Relaxed surfaces of Y2Ta3Ge4 (Pnma)

Miller indices refer to the conventional cell with roughly a = 7.0 Å, b = 13.4 Å, c = 7.1 Å. A slab's termination, or an adsorbate's site, needn't be the most stable one. Unless it was free, the lattice is the bulk crystal's, which may come from another functional.

A (010) slab (16 Ge, 12 Ta and 8 Y atoms), relaxed in r2SCAN:
36
Lattice="6.9756 0 0 0 7.1488 0 0 0 27.6349" pbc="T T F"
Ge 4.568 0.32 7.668
Ge 1.08 3.254 7.668
Y 3.48 4.758 8.282
Y 6.968 5.965 8.282
Ta 2.444 1.294 8.807
Ta 5.932 2.28 8.807
Ge 5.625 4.574 10.387
Ge 2.137 6.149 10.387
Ta 4.636 0.116 10.496
Ge 0.301 0.833 10.453
Ge 3.789 2.741 10.453
Ta 1.148 3.458 10.496
Ta 2.395 1.237 12.103
Ta 5.883 2.338 12.103
Y 3.516 4.824 12.525
Y 0.029 5.9 12.525
Ge 4.716 0.285 13.264
Ge 1.228 3.29 13.264
Ge 5.747 3.859 14.371
Ge 2.26 6.864 14.371
Y 6.947 1.249 15.11
Y 3.459 2.325 15.11
Ta 1.093 4.811 15.532
Ta 4.581 5.912 15.532
Ta 5.828 3.691 17.139
Ta 2.34 7.033 17.139
Ge 4.838 1 17.248
Ge 1.35 2.574 17.248
Ge 3.187 4.408 17.182
Ge 6.675 6.316 17.182
Ta 1.043 4.869 18.827
Ta 4.531 5.855 18.827
Y 0.008 1.184 19.353
Y 3.496 2.391 19.353
Ge 5.896 3.895 19.967
Ge 2.408 6.828 19.967

A (010) slab with H added as an adsorbate (16 Ge, 1 H, 12 Ta and 8 Y atoms), relaxed in r2SCAN with the first 24 atoms held:
37
Lattice="6.9756 0 0 0 7.1488 0 0 0 27.6349" pbc="T T F"
Ge 4.568 0.32 6.418
Ge 1.08 3.254 6.418
Y 3.48 4.758 7.032
Y 6.968 5.965 7.032
Ta 2.444 1.294 7.557
Ta 5.932 2.28 7.557
Ge 5.625 4.574 9.137
Ge 2.137 6.149 9.137
Ta 4.636 0.116 9.246
Ge 0.301 0.833 9.203
Ge 3.789 2.741 9.203
Ta 1.148 3.458 9.246
Ta 2.395 1.237 10.853
Ta 5.883 2.338 10.853
Y 3.516 4.824 11.275
Y 0.029 5.9 11.275
Ge 4.716 0.285 12.014
Ge 1.228 3.29 12.014
Ge 5.747 3.859 13.121
Ge 2.26 6.864 13.121
Y 6.947 1.249 13.86
Y 3.459 2.325 13.86
Ta 1.093 4.811 14.282
Ta 4.581 5.912 14.282
Ge 4.833 1.001 15.92
Ta 5.822 3.679 15.885
Ge 6.671 6.31 15.95
Ta 2.343 7.049 15.89
Ge 1.35 2.578 15.997
Ge 3.193 4.429 15.963
Ta 1.042 4.839 17.588
Ta 4.554 5.946 17.646
Y 6.949 1.193 18.103
Y 3.513 2.317 18.097
H 5.058 0.262 18.742
Ge 5.87 3.893 18.688
Ge 2.299 6.814 18.698

A (010) slab with OH added as an adsorbate (16 Ge, 1 H, 1 O, 12 Ta and 8 Y atoms), relaxed in r2SCAN with the first 24 atoms held:
38
Lattice="6.9756 0 0 0 7.1488 0 0 0 27.6349" pbc="T T F"
Ge 4.568 0.32 6.418
Ge 1.08 3.254 6.418
Y 3.48 4.758 7.032
Y 6.968 5.965 7.032
Ta 2.444 1.294 7.557
Ta 5.932 2.28 7.557
Ge 5.625 4.574 9.137
Ge 2.137 6.149 9.137
Ta 4.636 0.116 9.246
Ge 0.301 0.833 9.203
Ge 3.789 2.741 9.203
Ta 1.148 3.458 9.246
Ta 2.395 1.237 10.853
Ta 5.883 2.338 10.853
Y 3.516 4.824 11.275
Y 0.029 5.9 11.275
Ge 4.716 0.285 12.014
Ge 1.228 3.29 12.014
Ge 5.747 3.859 13.121
Ge 2.26 6.864 13.121
Y 6.947 1.249 13.86
Y 3.459 2.325 13.86
Ta 1.093 4.811 14.282
Ta 4.581 5.912 14.282
Ge 4.839 1.01 15.902
Ta 5.813 3.676 15.885
Ta 2.349 7.046 15.902
Ge 1.366 2.579 15.991
Ge 3.198 4.422 15.957
Ge 6.659 6.314 15.963
Ta 1.051 4.826 17.572
Ta 4.476 5.996 17.649
Y 6.921 1.259 18.103
Y 3.543 2.299 18.103
Ge 5.857 3.981 18.673
Ge 2.187 6.809 18.719
O 5.088 0.406 19.076
H 4.867 0.145 19.975
